Relaxed structures: amorphous Fe73B22Nb5

A learned potential made each cell by melting and quenching, and DFT then relaxed it at 0 K.

A cell of the glass, with its volume free (B21Fe71Nb5), relaxed in r2SCAN:
97
Lattice="10.1504 0 0 0 10.1504 0 0 0 10.1504" pbc="T T T"
Fe 1.045 0.658 0.193
B 9.696 7.054 0.228
B 7.854 0.687 0.261
Nb 3.61 1.351 0.263
Fe 0.438 3.403 0.271
B 6.058 7.35 0.262
B 2.253 9.051 0.337
Nb 4.286 5.95 0.646
Fe 4.175 8.563 0.594
Fe 6.495 9.244 0.7
Fe 9.043 9.185 0.69
Fe 6.091 1.58 0.839
B 8.761 3.996 0.916
Fe 6.778 4.056 0.98
Fe 8.943 2 1.282
Fe 7.793 6.638 1.27
B 0.845 9.108 1.324
Fe 1.917 7.177 1.399
B 4.906 0.01 1.741
Fe 10.006 5.521 1.722
Fe 4.396 3.614 1.769
Fe 2.104 4.67 1.778
Fe 1.922 2.206 1.888
Fe 7.794 0.19 2.378
B 3.704 7.475 2.492
Fe 5.868 7.668 2.546
Fe 0.039 0.456 2.649
Nb 2.724 9.618 2.621
Fe 10.039 7.846 2.727
Fe 8.391 4.064 2.932
Fe 6.169 5.24 2.873
Fe 4.273 1.636 3.06
Fe 6.611 2.5 3.124
Fe 0.355 3.148 3.33
B 8.695 1.922 3.363
Fe 3.875 5.641 3.504
Fe 5.867 10.041 3.593
Fe 2.815 3.444 3.84
B 4.968 3.756 3.803
Fe 8.306 6.195 3.78
Fe 1.034 5.439 3.907
Fe 7.934 8.437 4.179
Fe 1.858 1.24 4.326
Fe 2.09 7.499 4.284
Fe 4.516 7.973 4.441
B 9.972 1.472 4.522
B 6.387 6.854 4.557
Fe 0.362 9.495 4.723
Fe 8.047 0.514 4.86
Fe 4.155 0.228 5.11
Fe 6.639 4.571 5.117
B 2.42 9.32 5.061
Fe 5.362 2.368 5.304
Fe 8.533 2.859 5.276
Fe 9.914 7.275 5.286
B 3.518 6.412 5.39
B 3.284 2.15 5.516
B 6.143 0.536 5.63
Fe 9.537 4.949 5.591
Fe 3.758 4.27 5.849
Fe 1.227 3.059 5.926
Fe 6.328 8.737 6.16
Fe 7.711 6.736 6.292
Fe 5.319 6.295 6.356
Fe 9.975 0.966 6.51
Fe 2.308 0.582 6.59
Fe 3.571 8.218 6.623
Nb 1.722 5.961 6.664
Fe 1.15 8.612 6.844
Fe 8.762 9.015 6.915
Fe 7.429 1.524 7.039
Fe 4.921 0.368 7.336
Fe 5.825 3.491 7.344
Fe 8.036 4.374 7.258
B 9.263 2.649 7.414
Fe 3.669 2.447 7.653
B 2.3 3.969 7.659
Fe 9.662 6.715 7.864
Fe 0.217 4.266 8.063
B 0.907 0.072 8.151
Fe 3.899 5.298 8.181
Fe 1.285 2.112 8.34
Fe 5.251 8.097 8.523
Fe 2.943 9.82 8.659
Fe 7.05 10.109 8.719
B 5.684 1.674 8.772
Fe 9.289 0.949 8.877
Nb 6.472 5.587 8.879
Fe 2.795 7.443 8.856
Fe 7.624 2.766 9.24
Fe 7.911 7.794 9.171
Fe 0.587 8.491 9.277
B 5.085 10.053 9.388
Fe 5.069 3.502 9.595
Fe 8.856 5.269 9.614
Fe 2.684 3.754 9.746
Fe 1.281 5.775 9.662

A cell of the glass, with its volume free (B23Fe75Nb5), relaxed in r2SCAN:
103
Lattice="10.3122 0 0 0 10.3122 0 0 0 10.3122" pbc="T T T"
Fe 9.875 7.56 0.162
Fe 5.539 8.247 0.184
Fe 1.644 3.628 0.3
B 3.359 8.092 0.257
B 4.165 6.511 0.353
Nb 5.694 0.734 0.466
B 7.397 2.414 0.535
Fe 10.087 5.024 0.465
Fe 7.698 4.425 0.603
Fe 2.001 6.328 0.611
Fe 9.631 2.491 0.989
Fe 7.737 9.107 1.016
Fe 3.472 10.066 1.227
Fe 1.406 1.235 1.273
Fe 7.913 6.644 1.29
Fe 5.696 5.648 1.536
Fe 3.539 4.857 1.784
Nb 1.483 8.611 1.792
Fe 3.606 2.347 1.993
Fe 5.952 3.059 2.009
B 6.294 7.769 2.036
B 8.01 3.021 2.175
Fe 4.003 7.544 2.236
B 9.308 8.093 2.225
Fe 0.162 6.413 2.326
Fe 9.669 10.158 2.266
Fe 7.542 0.979 2.386
Fe 1.348 4.174 2.625
B 5.374 1.216 2.736
B 2.118 6.465 2.749
Fe 5.55 9.494 2.665
Fe 9.267 4.446 2.895
B 7.233 4.785 2.853
B 3.475 9.368 3.214
Fe 9.968 2.003 3.335
Fe 1.709 0.271 3.485
B 3.296 3.879 3.606
Fe 8.54 6.573 3.653
Fe 6.152 6.698 3.684
Fe 7.758 8.887 3.737
Fe 5.35 4.409 3.828
Fe 3.604 6.01 3.983
Fe 7.345 2.874 4.115
Fe 0.051 8.283 4.065
Fe 4.49 2.246 4.243
B 10.225 0.064 4.369
Fe 2.413 8.12 4.444
Fe 1.979 2.587 4.455
Fe 6.122 0.476 4.608
Nb 1.005 5.726 4.845
Fe 8.453 0.922 4.968
Fe 3.332 0.29 5.112
Fe 9.957 3.585 5.136
Nb 4.962 8.367 5.078
B 5.086 5.864 5.379
Nb 7.386 5.085 5.452
B 1.266 9.596 5.463
Fe 3.603 4.256 5.66
Fe 8.98 7.122 5.939
Fe 0.552 1.364 6.029
Fe 9.541 9.398 6.044
B 3.503 2.191 6.064
Fe 5.836 2.883 6.104
Fe 3.186 6.553 6.358
Fe 7.223 9.239 6.37
B 7.033 1.052 6.5
Fe 8.204 2.801 6.563
Fe 0.934 7.675 6.685
Fe 1.645 3.51 6.81
Fe 5.021 0.505 6.867
Fe 2.998 8.947 6.876
Fe 9.601 4.98 7.146
B 10.041 2.869 7.362
Fe 5.142 5.493 7.371
Fe 7.248 6.939 7.566
Fe 8.974 0.783 7.702
Fe 2.763 1.224 7.73
B 3.078 4.934 7.728
Fe 5.206 8.155 7.656
Fe 0.964 9.965 7.741
Fe 4.244 3.126 7.815
Fe 7.009 4.316 8.093
Fe 9.177 8.492 8.32
Fe 6.71 1.852 8.387
Fe 1.22 5.82 8.629
B 2.297 3.529 8.7
B 0.434 3.898 8.693
Fe 3.444 6.967 8.711
B 4.743 1.347 8.751
Fe 6.864 9.563 8.782
Fe 0.736 1.839 8.998
Fe 8.788 3.103 9.09
Fe 8.698 5.921 9.114
Fe 3.836 9.712 9.086
Fe 1.637 8.395 9.353
Fe 6.086 6.095 9.551
B 2.004 0.24 9.699
Fe 3.724 4.737 9.71
B 7.608 7.703 9.659
Fe 3.229 1.952 9.972
Fe 5.534 3.331 9.993
Fe 8.316 0.756 10.082
Fe 0.016 10.009 10.107

A cell of the glass, with its volume free (B21Fe71Nb5), relaxed in r2SCAN:
97
Lattice="10.1424 0 0 0 10.1424 0 0 0 10.1424" pbc="T T T"
B 7.886 0.252 0.443
Fe 0.055 0.635 0.418
Fe 2.826 5.803 0.442
Fe 0.213 6.02 0.41
Fe 3.69 3.22 0.472
B 8.127 2.038 0.623
Fe 6.466 6.966 0.559
Nb 8.946 8.298 0.686
Fe 9.824 3.252 0.803
B 4.598 9.882 0.783
Fe 6.22 3.847 0.915
Fe 8.2 5.126 0.879
Fe 1.578 8.076 0.879
B 1.688 2.353 0.991
Fe 2.62 0.265 1.229
Fe 4.053 7.895 1.159
Nb 6.01 1.401 1.589
Fe 6.816 9.012 1.935
Fe 4.462 5.251 2.008
B 6.565 5.583 2.021
Fe 8.566 0.742 2.348
B 9.572 5.206 2.294
B 4.856 3.262 2.406
Nb 1.57 4.473 2.35
Fe 3.113 2.16 2.597
Fe 0.739 1.752 2.74
B 2.537 8.728 2.656
Fe 0.594 9.576 2.708
Fe 8.061 6.789 2.819
Fe 8.713 3.154 2.94
Fe 0.446 7.036 2.936
Fe 4.712 9.554 2.939
Fe 5.566 7.074 2.994
Fe 2.962 6.786 3.376
Fe 6.318 4.353 3.593
Fe 2.797 0.205 3.901
Fe 3.606 4.043 3.941
B 6.72 8.437 3.928
Fe 8.767 8.906 3.86
Fe 5.089 1.959 4.023
Fe 6.77 0.326 4.245
Fe 9.018 5.091 4.387
Fe 9.34 1.185 4.638
Fe 1.061 3.217 4.654
Fe 1.57 8.421 4.742
B 1.143 0.587 4.877
Fe 7.314 2.588 4.958
Fe 4.751 5.922 4.958
B 4.503 0.331 5.134
Fe 6.993 6.683 5.055
Fe 4.86 8.476 5.055
Fe 1.348 5.809 5.197
Fe 3.049 2.091 5.361
Fe 9.507 7.222 5.41
B 7.085 4.589 5.627
Fe 5.219 3.514 5.925
Fe 7.387 8.876 6.114
Fe 9.225 3.511 6.161
Fe 3.112 4.626 6.167
Fe 10.03 9.488 6.345
Fe 0.736 1.678 6.649
B 5.679 7.401 6.621
Fe 8.144 1.093 6.74
Fe 5.54 1.298 6.739
B 1.029 7.751 6.724
B 10.063 5.553 6.77
Nb 3.259 7.222 6.791
Nb 2.687 10.11 6.772
Fe 8.043 5.832 6.961
Fe 5.614 5.463 7.144
Fe 1.205 3.876 7.264
Fe 7.301 3.387 7.466
Fe 5.039 9.164 7.47
Fe 3.324 2.578 7.715
B 6.821 9.957 7.836
Fe 9.507 7.36 8.014
B 0.325 0.417 8.213
Fe 1.449 6.127 8.247
Fe 7.068 7.7 8.294
Fe 3.59 4.851 8.427
Fe 9.461 2.275 8.614
Fe 8.677 9.698 8.643
Fe 9.353 4.721 8.666
Fe 1.125 8.744 8.724
Fe 5.399 3.249 8.851
Fe 7.029 1.476 9.029
Fe 4.799 7.022 8.961
Fe 6.77 5.201 9.077
Fe 4.469 1.094 9.225
Fe 1.879 1.443 9.156
B 2.714 7.391 9.345
Fe 3.457 9.2 9.257
B 8.334 6.461 9.483
Fe 1.543 3.914 9.631
B 7.855 3.412 9.657
Fe 6.175 9.337 9.768
B 4.849 5.128 10.072
